Relaxed point defects in Be2CdMgS4 (P2221)

Each is one defect in a periodic cell, named by the atoms that it adds and removes. Nearby atoms may have rearranged, and its site needn't be the most stable one. Unless it was free, the lattice is the bulk crystal's, which may come from another functional.

P in place of one S atom (Be16Cd8Mg8PS31, charge +1), relaxed in r2SCAN:
64
Lattice="0 0 -10.8505 10.1291 0 -5.4252 0 -10.8275 -5.4252" pbc="T T T"
Cd 9.054 -8.277 -18.955
S 7.551 -9.513 -17.336
Mg 3.761 -10.67 -16.353
Be 6.314 -8.12 -16.273
Be 8.83 -5.431 -16.265
Be 8.79 -10.819 -16.225
P 0.186 -10.002 -15.154
S 7.54 -6.741 -15.212
S 7.511 -1.348 -15.219
S 10.108 -9.785 -14.93
S 5.05 -9.209 -14.909
S 5.056 -3.79 -14.889
S 2.614 -6.734 -14.588
Mg 6.305 -10.824 -13.579
Cd 8.834 -2.709 -13.553
Be 3.851 -8.095 -13.532
Cd 8.839 -8.118 -13.534
Be 1.321 -5.42 -13.543
Mg 6.33 -5.41 -13.55
Be 3.822 -2.696 -13.528
Mg 6.297 -0.024 -13.532
Be 1.168 -10.62 -13.18
S 2.6 -4.08 -12.479
S 2.634 -9.445 -12.377
S 5.115 -7.031 -12.181
S 0.014 -6.424 -12.196
S 5.004 -1.604 -12.126
S 10.071 -1.026 -12.11
S 7.521 -9.537 -11.918
S 7.545 -4.099 -11.871
Cd 1.103 -2.721 -10.995
Mg 3.839 -5.423 -10.863
Be 8.882 -5.44 -10.855
Be 6.35 -8.149 -10.835
Cd 1.287 -8.05 -10.752
Be 6.313 -2.693 -10.843
S 7.697 -6.862 -9.783
S 7.495 -1.317 -9.795
S 5.11 -9.207 -9.482
S 0.012 -4.384 -9.494
S 5.134 -3.864 -9.465
S 1.814 -0.613 -9.529
S 2.645 -6.683 -9.181
Be 1.267 -10.805 -8.181
Be 3.858 -8.108 -8.166
Be 1.325 -5.404 -8.163
Cd 8.76 -2.805 -8.226
Mg 6.435 -5.553 -8.141
Be 4.176 -3.096 -7.859
S 2.572 -9.447 -7.19
S 2.6 -4.071 -7.066
S 10.014 -1.047 -6.954
S 5.076 -7.043 -6.774
S 0.026 -6.388 -6.825
S 5.064 -1.627 -6.785
S 7.523 -4.122 -6.467
Cd 1.295 -8.07 -5.462
Be 8.78 -0.103 -5.53
Mg 3.844 -5.438 -5.388
Cd 1.309 -2.687 -5.369
Be 6.305 -2.735 -5.389
Mg 3.845 -0.002 -5.36
S 0.042 -4.432 -4.079
S 2.605 -1.313 -3.739

P in place of one S atom (Be16Cd8Mg8PS31, charge +3), loosely relaxed in r2SCAN:
64
Lattice="0 0 -10.8505 10.1291 0 -5.4252 0 -10.8275 -5.4252" pbc="T T T"
Cd 8.826 -8.098 -18.926
S 7.514 -9.495 -17.306
Be 6.25 -8.15 -16.256
Be 8.783 -5.415 -16.325
S 7.519 -1.323 -15.485
S 7.444 -6.693 -15.27
S 10.093 -4.405 -14.967
S 10.075 -9.826 -14.887
S 5.084 -9.227 -14.866
S 5.041 -3.771 -14.93
S 0.126 -9.751 -14.777
S 2.605 -6.734 -14.592
Cd 9.015 -7.903 -13.818
Be 3.818 -8.139 -13.567
Be 1.283 -5.405 -13.573
Mg 6.297 -5.344 -13.59
Be 3.812 -2.679 -13.573
Mg 6.463 -0.117 -13.485
Cd 9.102 -2.85 -13.351
S 2.56 -4.056 -12.559
S 2.656 -9.515 -12.468
S 5.037 -6.954 -12.236
S 0.005 -6.411 -12.192
S 10.088 -6.44 -12.177
S 5.066 -1.612 -12.228
S 7.509 -4.083 -11.905
P 7.243 -10.383 -11.262
Cd 1.252 -8.176 -10.9
Mg 3.717 -5.357 -10.885
Cd 1.298 -2.701 -10.878
Be 6.266 -2.71 -10.856
Be 8.823 -5.348 -10.842
Mg 3.839 -0.004 -10.831
Be 8.783 -0.001 -10.825
Be 6.111 -7.621 -10.716
S 5.684 -9.511 -10.024
S 7.57 -6.68 -9.761
S 7.514 -1.347 -9.814
S 5.005 -3.816 -9.55
S 2.527 -6.749 -9.214
S 2.574 -1.331 -9.201
Mg 6.233 -5.372 -8.157
Be 3.727 -2.8 -8.199
Cd 8.835 -2.704 -8.151
Mg 6.171 -0.187 -8.173
Be 1.291 -10.789 -8.143
Be 1.231 -5.412 -8.146
Be 1.378 -0.01 -8.073
Be 3.47 -7.828 -7.78
S 2.609 -9.503 -7.082
S 2.509 -4.133 -7.096
S 5.033 -7.033 -6.79
S 4.944 -1.791 -6.836
S 0 -0.967 -6.748
S 7.519 -4.121 -6.541
Be 6.193 -2.854 -5.554
Mg 3.801 -0.134 -5.507
Cd 1.306 -8.089 -5.39
Mg 3.78 -5.385 -5.403
Cd 1.319 -2.686 -5.383
Be 9.244 -0.006 -5.249
S 0.004 -4.389 -4.077
S 2.601 -1.26 -3.749
S 0.021 -0.976 -1.372

P in place of one S atom (Be16Cd8Mg8PS31, charge +2, atomic moments summing to 0.6 μB), relaxed in r2SCAN:
64
Lattice="0 0 -10.8505 10.1291 0 -5.4252 0 -10.8275 -5.4252" pbc="T T T"
Cd 8.979 -8.197 -18.923
S 7.552 -9.515 -17.338
Mg 3.79 -10.693 -16.364
Be 6.305 -8.119 -16.275
Be 8.827 -5.428 -16.258
Be 8.797 -10.815 -16.222
S 7.526 -6.734 -15.221
S 7.565 -1.317 -15.215
P 0.184 -10.06 -15.114
S 10.107 -9.783 -14.932
S 5.039 -9.216 -14.914
S 5.083 -3.774 -14.883
S 2.599 -6.756 -14.574
Cd 8.815 -8.116 -13.565
Be 3.871 -8.108 -13.521
Be 1.307 -5.415 -13.541
Mg 6.339 -5.407 -13.542
Be 3.827 -2.695 -13.537
Cd 8.84 -2.723 -13.538
Mg 6.304 -0.027 -13.534
Be 1.252 -10.643 -13.12
S 2.616 -4.098 -12.499
S 2.671 -9.442 -12.352
S 10.122 -6.393 -12.258
S 5.114 -7.028 -12.182
S 0.023 -6.416 -12.182
S 5.008 -1.61 -12.136
S 10.078 -1.007 -12.116
S 7.506 -9.524 -11.936
S 7.544 -4.093 -11.864
Cd 1.077 -2.784 -11.051
Mg 3.837 -5.427 -10.854
Be 6.333 -8.146 -10.828
Be 8.87 -5.43 -10.849
Be 6.31 -2.692 -10.84
Cd 1.288 -8.05 -10.747
S 7.675 -6.849 -9.789
S 7.494 -1.31 -9.805
S 5.104 -9.206 -9.457
S 0.016 -4.386 -9.482
S 5.124 -3.856 -9.465
S 1.761 -0.622 -9.521
S 2.642 -6.691 -9.165
Be 1.251 -10.824 -8.2
Be 1.334 -5.404 -8.158
Cd 8.737 -2.82 -8.25
Mg 6.295 -0.003 -8.164
Be 3.847 -8.104 -8.149
Mg 6.411 -5.542 -8.137
Be 4.181 -3.099 -7.85
S 2.537 -9.473 -7.163
S 2.601 -4.074 -7.054
S 10.021 -1.065 -6.974
S 5.06 -7.043 -6.763
S 5.078 -1.629 -6.777
S 7.529 -4.12 -6.467
Be 8.764 -0.098 -5.636
Cd 1.38 -7.974 -5.525
Mg 3.86 -5.418 -5.374
Cd 1.311 -2.69 -5.366
Be 6.33 -2.727 -5.401
Mg 3.875 -0.014 -5.342
S 0.043 -4.437 -4.083
S 2.605 -1.311 -3.739

P in place of one S atom (Be32Cd16Mg16PS63, charge -1), relaxed in r2SCAN:
128
Lattice="10.1291 -10.8275 0 -10.1291 -10.8275 0 10.1291 0 -10.8505" pbc="T T T"
Cd 11.324 -19.021 -10.782
Mg 3.76 -10.799 -10.844
Mg 13.965 -10.828 -10.844
Be 8.843 -5.406 -10.849
Mg 13.952 -5.402 -10.849
Cd 11.409 -2.665 -10.842
S 7.527 -17.547 -9.804
S 17.629 -12.172 -9.827
S 7.538 -12.142 -9.8
S 7.537 -6.727 -9.8
S 10.128 -15.228 -9.49
S 5.084 -14.633 -9.486
S 15.173 -14.633 -9.502
P -0.004 -9.886 -9.486
S 10.128 -9.808 -9.489
S 5.063 -9.201 -9.497
S 15.195 -9.201 -9.491
S 10.129 -4.387 -9.491
S 2.63 -12.177 -9.168
S 12.721 -12.147 -9.193
S 2.6 -6.726 -9.187
S 12.722 -6.732 -9.194
Cd 8.913 -19.019 -8.204
Mg 6.332 -16.262 -8.134
Be 11.432 -16.249 -8.134
Be 3.844 -13.552 -8.138
Cd 8.83 -13.54 -8.138
Be 13.961 -13.529 -8.138
Be 1.309 -10.821 -8.141
Mg 6.292 -10.829 -8.144
Be 11.428 -10.825 -8.138
Mg 16.498 -10.799 -8.144
Be 3.825 -8.108 -8.137
Cd 8.824 -8.118 -8.135
Be 13.959 -8.118 -8.138
Mg 6.306 -5.401 -8.139
Be 11.425 -5.405 -8.142
Cd 8.833 -2.667 -8.148
S 2.598 -14.926 -7.079
S 12.725 -14.908 -7.08
S 2.632 -9.51 -7.067
S 12.717 -9.498 -7.084
S 5.062 -17.864 -6.775
S 10.113 -17.24 -6.792
S 5.069 -12.457 -6.776
S 0.005 -11.847 -6.753
S 10.127 -11.838 -6.789
S 5.073 -7.024 -6.777
S 10.127 -6.423 -6.791
S 5.083 -1.609 -6.798
S 7.539 -14.922 -6.468
S 7.527 -9.51 -6.481
S 7.541 -4.087 -6.482
S -2.596 -9.489 -6.445
Cd 1.269 -8.121 -5.468
Be 6.306 -18.95 -5.418
Mg 3.822 -16.243 -5.426
Be 8.849 -16.242 -5.428
Cd 1.271 -13.543 -5.42
Be 6.304 -13.536 -5.426
Cd 11.413 -13.532 -5.421
Be -1.297 -10.819 -5.419
Mg 3.826 -10.832 -5.417
Be 8.836 -10.825 -5.429
Mg 13.968 -10.821 -5.438
Be 6.304 -8.113 -5.422
Cd 11.405 -8.117 -5.418
Mg 3.816 -5.412 -5.423
Be 8.834 -5.411 -5.428
Be 6.305 -2.7 -5.43
S 7.537 -17.55 -4.371
S -2.605 -12.138 -4.361
S 7.533 -12.148 -4.381
S 7.546 -6.737 -4.368
S 5.064 -20.028 -4.069
S -0.007 -15.232 -4.062
S 5.064 -14.621 -4.069
S 0.007 -9.809 -4.06
S 10.12 -9.811 -4.071
S 5.064 -9.201 -4.069
S 0.005 -4.405 -4.063
S 5.066 -3.789 -4.069
S 2.592 -17.557 -3.77
S 2.594 -12.154 -3.763
S 2.584 -6.742 -3.775
S 2.607 -1.316 -3.783
Be 3.822 -18.952 -2.717
Be 1.29 -16.243 -2.711
Mg 6.303 -16.245 -2.711
Cd -1.3 -13.53 -2.716
Be 3.823 -13.535 -2.712
Cd 8.834 -13.544 -2.719
Mg -3.839 -10.821 -2.701
Be 1.303 -10.824 -2.712
Mg 6.3 -10.832 -2.72
Be 11.436 -10.82 -2.723
Cd -1.291 -8.116 -2.72
Be 3.827 -8.113 -2.716
Cd 8.842 -8.121 -2.672
Be 1.306 -5.411 -2.712
Mg 6.312 -5.413 -2.715
Be 3.826 -2.7 -2.71
S 2.593 -20.314 -1.689
S 2.589 -14.917 -1.666
S 2.602 -9.504 -1.655
S 2.589 -4.082 -1.654
S 0.016 -17.243 -1.358
S 5.057 -12.458 -1.359
S 0.003 -11.837 -1.36
S 10.124 -11.848 -1.401
S -5.067 -7.037 -1.359
S 5.056 -7.025 -1.359
S 0.004 -6.423 -1.358
S -5.083 -12.437 -1.339
S -2.596 -14.914 -1.055
S -2.589 -9.503 -1.051
S 7.497 -9.517 -1.067
S -2.6 -4.105 -1.055
Be -1.294 -16.25 -0.005
Mg 3.794 -16.262 -0.001
Be 6.285 -13.553 -0.001
Be -3.831 -13.53 -0.001
Cd 1.282 -13.54 0
Be -1.289 -10.825 -0.001
Be 8.832 -10.824 0.001
Be -3.829 -8.118 0
Cd 1.288 -8.12 -0.002
Be 6.306 -8.109 -0.001

P in place of one S atom (Be32Cd16Mg16PS63, atomic moments summing to 0.5 μB), relaxed in r2SCAN:
128
Lattice="10.1291 -10.8275 0 -10.1291 -10.8275 0 10.1291 0 -10.8505" pbc="T T T"
Cd 11.322 -18.913 -10.763
Mg 3.816 -10.818 -10.846
Cd 11.416 -2.708 -10.847
S 7.524 -17.545 -9.824
S 17.62 -12.184 -9.808
S 7.54 -12.146 -9.802
S 7.539 -6.733 -9.802
S 10.129 -15.229 -9.488
S 5.082 -14.635 -9.495
S 15.177 -14.635 -9.494
P 0.014 -9.956 -9.5
S 10.128 -9.816 -9.49
S 5.074 -9.208 -9.491
S 15.19 -9.206 -9.495
S 10.128 -4.402 -9.49
S 2.643 -12.185 -9.189
S 12.722 -12.149 -9.194
S 2.607 -6.725 -9.172
S 12.722 -6.736 -9.194
Cd 8.916 -18.905 -8.226
Mg 6.316 -16.256 -8.132
Be 11.44 -16.225 -8.127
Be 3.855 -13.563 -8.133
Cd 8.827 -13.538 -8.134
Be 13.958 -13.529 -8.138
Be 1.375 -10.868 -8.125
Mg 6.31 -10.836 -8.135
Be 11.428 -10.828 -8.14
Mg 16.448 -10.821 -8.148
Be 3.843 -8.124 -8.13
Cd 8.824 -8.127 -8.136
Be 13.954 -8.122 -8.141
Mg 6.311 -5.413 -8.14
Be 11.427 -5.417 -8.14
Cd 8.831 -2.7 -8.141
S 2.599 -14.931 -7.085
S 12.724 -14.9 -7.073
S 2.637 -9.522 -7.07
S 12.718 -9.503 -7.086
S 5.064 -17.871 -6.781
S 10.148 -17.245 -6.781
S 5.077 -12.467 -6.777
S 0.018 -11.854 -6.784
S 10.128 -11.839 -6.788
S 5.072 -7.03 -6.777
S 10.124 -6.425 -6.79
S 5.068 -1.609 -6.786
S 7.541 -14.934 -6.471
S -2.536 -9.487 -6.526
S 7.532 -9.513 -6.472
S 7.535 -4.093 -6.477
Be 6.322 -18.952 -5.444
Mg 3.818 -16.255 -5.423
Be 8.847 -16.246 -5.424
Cd 1.291 -13.551 -5.42
Be 6.306 -13.549 -5.423
Cd 11.407 -13.524 -5.411
Be -1.268 -10.821 -5.442
Mg 3.844 -10.841 -5.414
Be 8.837 -10.831 -5.425
Mg 13.944 -10.827 -5.427
Cd 1.299 -8.134 -5.438
Be 6.306 -8.118 -5.423
Cd 11.395 -8.126 -5.426
Mg 3.825 -5.406 -5.424
Be 8.837 -5.411 -5.427
Be 6.306 -2.696 -5.432
S 7.545 -17.568 -4.378
S 7.533 -12.154 -4.377
S -2.588 -12.128 -4.389
S 7.539 -6.73 -4.374
S 5.066 -20.038 -4.07
S -0.003 -15.233 -4.066
S 5.064 -14.636 -4.068
S 0.01 -9.817 -4.068
S 10.118 -9.818 -4.061
S 5.069 -9.204 -4.067
S 0.006 -4.407 -4.063
S 5.068 -3.779 -4.07
S 2.586 -17.571 -3.766
S 2.598 -12.157 -3.768
S 2.598 -6.736 -3.772
S 2.591 -1.306 -3.755
Be 3.811 -18.95 -2.699
Mg 6.307 -16.261 -2.717
Be 1.296 -16.242 -2.717
Cd 8.814 -13.558 -2.719
Cd -1.297 -13.525 -2.726
Be 3.825 -13.544 -2.716
Mg -3.815 -10.828 -2.714
Be 1.305 -10.83 -2.716
Mg 6.293 -10.84 -2.721
Be 11.409 -10.824 -2.701
Cd -1.284 -8.125 -2.712
Be 3.829 -8.118 -2.715
Cd 8.818 -8.129 -2.699
Be 1.308 -5.415 -2.713
Mg 6.308 -5.409 -2.717
Be 3.829 -2.696 -2.711
S 2.59 -14.924 -1.663
S 2.598 -9.506 -1.663
S 2.6 -4.087 -1.662
S 2.539 -20.31 -1.614
S -0.01 -17.241 -1.37
S 5.054 -12.463 -1.359
S -5.065 -12.439 -1.352
S 10.115 -11.855 -1.366
S 0.003 -11.838 -1.365
S -5.068 -7.043 -1.353
S 5.061 -7.03 -1.361
S 0.009 -6.425 -1.361
S -2.594 -14.909 -1.061
S -2.59 -9.509 -1.051
S 7.5 -9.525 -1.065
S -2.603 -4.115 -1.053
Mg 3.811 -16.251 -0.003
Be -1.296 -16.227 -0.012
Be 6.276 -13.564 -0.007
Be -3.824 -13.532 -0.001
Cd 1.281 -13.536 -0.001
Be 8.776 -10.873 -0.018
Be -1.286 -10.827 -0.002
Mg 3.823 -10.831 -0.002
Be -3.824 -8.123 0.001
Cd 1.286 -8.127 0
Be 6.293 -8.123 -0.009
Be -1.286 -5.419 -0.003
Mg 3.82 -5.413 -0.001
